Relaxed surfaces of TlTe5Zr4 (P-6m2)

Miller indices refer to the conventional cell with roughly a = 3.8 Å, c = 20.3 Å. A slab's termination, or an adsorbate's site, needn't be the most stable one. Unless it was free, the lattice is the bulk crystal's, which may come from another functional.

A (0001) slab (5 Te, 1 Tl and 4 Zr atoms), relaxed in r2SCAN+rVV10 with the first 5 atoms held:
10
Lattice="3.8321 0 0 -1.9161 3.3187 0 0 0 32.8901" pbc="T T F"
Zr 0 2.212 13.205
Te 0 0 15.128
Zr 0 2.212 17.051
Te 0 0 18.956
Zr 0 2.212 20.913
Te 0 0 7.478
Zr 0 2.212 9.29
Te 0 0 11.299
Te 0 0 22.777
Tl 0 2.212 25.116
